Relaxed structures: C2/c CaAl4O7(110) on I4/mmm RbAgO(110)

2 cells of CaAl4O7(110) on 2 of RbAgO(110), with [1-10] along [1-1-1]; the film is strained by +3.1% and −4.7% in the plane and +1.1% along its normal. The learned potential PET-MAD placed the film on the substrate, for up to three pairs of terminations. DFT then relaxed up to 6 Å on each side of the interface, with the rest of the substrate held and the rest of the film rigid, and the same atoms of each slab alone.

The interface (24 Ag, 48 Al, 12 Ca, 108 O and 24 Rb atoms), relaxed in r2SCAN+rVV10:
216
Lattice="-2.8728 7.0481 0 -8.6185 -7.0481 0 0 0 56" pbc="T T F"
Rb -8.615 -4.753 7.411
Rb -5.739 -2.295 7.412
Rb -5.742 2.295 7.411
Rb -2.866 4.753 7.412
O -8.611 -2.053 7.739
O -2.865 -2.053 7.739
Ag -8.615 0 7.717
Ag -2.87 0 7.717
O -8.617 2.053 7.744
O -2.871 2.053 7.744
Ag -8.613 -2.065 9.785
Ag -2.868 -2.065 9.785
Ag -8.617 2.071 9.788
Ag -2.871 2.071 9.788
O -8.618 -2.046 11.833
O -2.873 -2.046 11.833
Ag -8.618 0 11.843
Ag -2.873 0 11.843
O -8.618 2.046 11.833
O -2.873 2.046 11.833
Rb -8.618 -4.84 11.996
Rb -5.746 -2.209 11.996
Rb -5.746 2.209 11.996
Rb -2.873 4.84 11.996
Rb -8.618 -2.209 14.627
Rb -2.873 -2.209 14.627
Rb -8.618 2.209 14.627
Rb -2.873 2.209 14.627
O -8.618 -5.002 14.79
O -5.746 -2.046 14.79
Ag -5.746 0 14.78
Ag 0 0 14.78
O -5.746 2.046 14.79
O -2.873 5.002 14.79
Ag -8.618 -4.993 16.836
Ag -5.746 -2.055 16.836
Ag -5.746 2.055 16.836
Ag -2.873 4.993 16.836
O -8.618 -5.002 18.881
O -5.746 -2.046 18.881
Ag -5.746 0 18.891
Ag 0 0 18.891
O -5.746 2.046 18.881
O -2.873 5.002 18.881
Rb -8.618 -2.209 19.044
Rb -2.873 -2.209 19.044
Rb -8.618 2.209 19.044
Rb -2.873 2.209 19.044
Rb -8.618 -4.84 21.675
Rb -5.746 -2.209 21.675
O -2.858 -2.037 21.728
Rb -5.746 2.209 21.675
Rb -2.873 4.84 21.675
O -8.644 2.039 21.809
Ag -8.624 -0.005 21.896
Ag -2.883 0.011 21.863
O -8.604 -2.054 21.997
O -2.901 2.062 21.958
Ag -5.409 4.873 23.74
Ag -6.048 -4.898 23.845
Ag -8.352 -1.938 24.033
Ag -3.151 2.034 23.991
Ag -2.865 -0.185 25.588
O -5.167 4.881 25.747
Rb -5.319 -2.2 25.812
O -6.257 -4.777 25.87
Rb -6.063 2.266 25.943
Ag -8.559 0.333 25.992
O -8.085 -1.643 26.081
O -3.322 1.89 26.09
Rb -2.396 4.496 26.084
Rb -8.764 -5.949 26.22
O -4.341 -0.161 27.719
O -8.698 -3.74 27.777
Al -7.999 -2.153 27.764
Al -3.535 1.398 27.794
O -2.831 5.948 28.198
O -6.338 -2.241 28.301
O -7.125 2.433 28.253
O -1.95 1.186 28.465
Ca -6.352 -4.569 28.631
Ca -2.09 -1.169 28.661
O -8.764 -1.156 29.025
Al -5.243 -1.041 28.959
O -4.419 2.396 28.969
Al -9.539 -4.575 29.069
Al -10.478 -1.579 29.522
Al -6.128 1.928 29.522
O -6.251 0.146 29.791
O -1.984 3.679 29.799
O -3.969 -1.676 29.922
O -8.209 -5.15 29.983
Al -7.901 -0.329 30.371
Al -3.633 3.198 30.387
O -8.493 1.291 30.643
O -4.211 4.834 30.627
O -10.414 -0.805 31.108
O -6.022 2.744 31.085
Al -8.061 -6.197 31.331
Al -3.753 -2.67 31.306
O -7.73 -1.348 31.749
O -3.424 2.181 31.757
O -5.423 -3.122 31.85
O -1.123 0.421 31.851
Al -8.476 2.177 32.147
Al -4.153 5.719 32.139
O -7.252 -5.364 32.691
Al -6.426 -1.934 32.708
O -2.947 -1.816 32.662
Al -2.122 1.596 32.714
Ca -9.552 -1.812 33.114
Ca -5.243 1.712 33.114
O -9.683 -4.191 33.301
O -5.374 -0.667 33.301
O -7.507 1.771 33.509
O -3.198 5.295 33.509
Al -8.063 -4.401 33.949
Al -3.754 -0.877 33.949
O -7.204 -2.863 34.012
O -2.895 0.661 34.012
O -8.644 -0.551 34.968
Al -7.785 0.988 35.03
O -4.335 2.973 34.968
Al -3.476 4.512 35.03
O -8.342 -5.183 35.471
O -4.032 -1.659 35.471
O -6.164 0.779 35.676
O -1.855 4.303 35.676
Ca -6.297 -1.602 35.865
Ca -1.988 1.922 35.865
Al -9.415 -1.487 36.262
O -8.607 1.906 36.324
Al -5.106 2.037 36.262
O -4.297 5.43 36.324
Al -7.398 -5.622 36.847
Al -3.089 -2.098 36.847
O -10.428 -0.327 37.133
O -6.118 3.197 37.133
O -8.111 -2.087 37.205
O -3.802 1.437 37.205
Al -7.779 2.739 37.671
Al -3.469 6.263 37.671
O -5.476 -2.668 37.877
O -1.167 0.856 37.877
O -7.409 -4.755 38.37
O -3.1 -1.231 38.37
Al -7.979 -3.114 38.577
Al -3.67 0.41 38.577
O -7.649 1.713 39.043
O -3.339 5.237 39.043
O -9.64 -3.572 39.113
O -5.331 -0.048 39.113
Al -5.487 -1.801 39.4
Al -1.178 1.723 39.4
O -7.151 -2.281 39.923
O -2.842 1.243 39.923
Al -6.343 1.112 39.985
Al -2.033 4.636 39.985
Ca -9.461 1.227 40.382
Ca -5.152 4.752 40.382
O -9.593 -1.152 40.569
O -5.284 2.372 40.569
O -8.853 -5.762 40.776
O -4.544 -2.238 40.776
Al -7.973 -1.361 41.216
Al -3.664 2.163 41.216
O -7.114 0.177 41.279
O -2.804 3.701 41.279
O -5.681 -4.559 42.235
O -1.371 -1.035 42.235
Al -4.822 -3.021 42.297
Al -0.513 0.503 42.297
O -8.251 -2.143 42.739
O -3.942 1.381 42.739
O -10.383 0.294 42.944
O -6.074 3.818 42.944
Ca -10.516 -2.086 43.132
Ca -6.206 1.438 43.132
Al -9.336 1.562 43.529
Al -5.027 5.086 43.529
O -5.63 -2.1 43.607
O -1.32 1.424 43.607
Al -7.312 -2.573 44.118
Al -3.003 0.952 44.118
O -7.46 -4.326 44.413
O -3.151 -0.802 44.413
O -8.027 0.98 44.48
O -3.718 4.504 44.48
Al -9.14 -4.755 44.965
Al -4.831 -1.231 44.965
O -9.638 -3.075 45.126
O -5.329 0.45 45.126
O -7.268 -1.651 45.609
O -2.958 1.873 45.609
Al -7.908 -0.053 45.835
Al -3.599 3.471 45.835
O -8.962 -5.711 46.386
O -4.652 -2.187 46.386
O -9.551 -0.458 46.47
O -5.242 3.066 46.47
Al -9.567 -2.273 46.712
Al -5.258 1.251 46.712
O -7 0.758 47.172
O -2.691 4.282 47.172
Al -10.556 0.729 47.369
Al -6.246 4.253 47.369
Ca -6.554 -2.682 47.694
Ca -2.245 0.842 47.694
O -6.593 -5.12 48.01
O -8.621 -2.688 48.035
O -2.283 -1.596 48.01
O -4.312 0.836 48.035
Al -7.797 1.874 48.192
Al -3.488 5.398 48.192
O -7.167 3.378 48.586
O -2.858 6.902 48.586

The strained slab of C2/c CaAl4O7(110) alone (48 Al, 12 Ca and 84 O atoms), relaxed in r2SCAN+rVV10:
144
Lattice="-2.8728 7.0481 0 -8.6185 -7.0481 0 0 0 34.56" pbc="T T F"
O -8.582 -3.738 6.821
O -4.273 -0.213 6.821
Al -7.944 -2.243 7.219
Al -3.635 1.282 7.219
O -6.276 -2.291 7.392
O -1.967 1.233 7.392
O -7.134 2.292 7.371
O -2.825 5.816 7.371
Ca -6.314 -4.713 7.73
Ca -2.005 -1.189 7.73
Al -9.499 -4.614 8.037
Al -5.19 -1.09 8.037
O -8.751 -1.134 8.233
O -4.442 2.391 8.233
Al -10.493 -1.622 8.698
Al -6.183 1.902 8.698
O -6.202 0.088 8.939
O -1.893 3.612 8.939
O -8.227 -5.223 9.029
O -3.917 -1.699 9.029
Al -7.85 -0.312 9.566
Al -3.541 3.212 9.566
O -8.475 1.291 9.795
O -4.166 4.815 9.795
O -10.415 -0.814 10.275
O -6.105 2.71 10.274
Al -8.057 -6.189 10.445
Al -3.748 -2.665 10.444
O -7.726 -1.346 10.924
O -3.416 2.178 10.924
O -5.426 -3.095 10.992
O -1.116 0.429 10.992
Al -8.447 2.202 11.292
Al -4.137 5.726 11.292
O -7.252 -5.323 11.798
O -2.942 -1.798 11.798
Al -6.417 -1.93 11.876
Al -2.108 1.594 11.876
Ca -9.544 -1.809 12.272
Ca -5.235 1.715 12.272
O -9.676 -4.188 12.459
O -5.367 -0.664 12.459
O -7.5 1.774 12.666
O -3.19 5.298 12.666
Al -8.056 -4.397 13.107
Al -3.747 -0.873 13.107
O -7.197 -2.859 13.17
O -2.888 0.665 13.17
O -8.636 -0.548 14.125
O -4.327 2.977 14.125
Al -7.778 0.991 14.188
Al -3.468 4.515 14.188
O -8.334 -5.179 14.629
O -4.025 -1.656 14.629
O -6.157 0.782 14.834
O -1.848 4.306 14.834
Ca -6.29 -1.599 15.023
Ca -1.98 1.925 15.023
Al -9.408 -1.484 15.419
Al -5.099 2.04 15.419
O -8.599 1.91 15.482
O -4.29 5.434 15.482
Al -7.391 -5.619 16.005
Al -3.082 -2.095 16.005
O -10.42 -0.324 16.291
O -6.111 3.2 16.291
O -8.104 -2.084 16.363
O -3.795 1.44 16.363
Al -7.771 2.742 16.828
Al -3.462 6.266 16.828
O -5.469 -2.665 17.034
O -1.16 0.859 17.034
O -7.402 -4.752 17.528
O -3.093 -1.228 17.528
Al -7.972 -3.11 17.734
Al -3.663 0.414 17.734
O -7.641 1.716 18.201
O -3.332 5.24 18.201
O -9.633 -3.569 18.271
O -5.324 -0.045 18.271
Al -5.48 -1.798 18.558
Al -1.171 1.726 18.558
O -7.144 -2.278 19.081
Al -6.335 1.116 19.143
O -2.835 1.247 19.081
Al -2.026 4.64 19.143
Ca -9.454 1.231 19.54
Ca -5.145 4.755 19.54
O -9.586 -1.149 19.726
O -5.277 2.375 19.726
O -8.846 -5.759 19.934
O -4.537 -2.235 19.934
Al -7.965 -1.358 20.374
O -7.106 0.18 20.437
Al -3.656 2.166 20.374
O -2.797 3.704 20.437
O -5.673 -4.556 21.393
O -1.364 -1.032 21.393
Al -4.815 -3.018 21.455
Al -0.505 0.506 21.455
O -8.244 -2.14 21.896
O -3.935 1.384 21.896
O -10.376 0.298 22.101
O -6.067 3.822 22.101
Ca -10.508 -2.083 22.29
Ca -6.199 1.441 22.29
Al -9.329 1.566 22.687
Al -5.02 5.09 22.687
O -5.622 -2.097 22.764
O -1.313 1.427 22.764
Al -7.305 -2.569 23.276
Al -2.996 0.955 23.276
O -7.453 -4.322 23.571
O -3.143 -0.798 23.571
O -8.02 0.983 23.637
O -3.711 4.508 23.637
Al -9.133 -4.752 24.123
Al -4.824 -1.228 24.123
O -9.631 -3.071 24.284
O -5.322 0.453 24.284
O -7.26 -1.648 24.767
O -2.951 1.876 24.767
Al -7.901 -0.05 24.993
Al -3.592 3.474 24.993
O -8.954 -5.708 25.544
O -4.645 -2.184 25.544
O -9.543 -0.454 25.627
O -5.234 3.07 25.627
Al -9.56 -2.27 25.869
Al -5.251 1.254 25.869
O -6.993 0.761 26.329
O -2.684 4.285 26.329
Al -10.548 0.732 26.527
Al -6.239 4.256 26.527
Ca -6.547 -2.679 26.851
Ca -2.238 0.845 26.851
O -6.585 -5.117 27.168
O -8.614 -2.685 27.193
O -2.276 -1.593 27.168
O -4.305 0.839 27.193
Al -7.79 1.877 27.35
Al -3.481 5.401 27.35
O -7.16 3.381 27.744
O -2.851 6.905 27.744
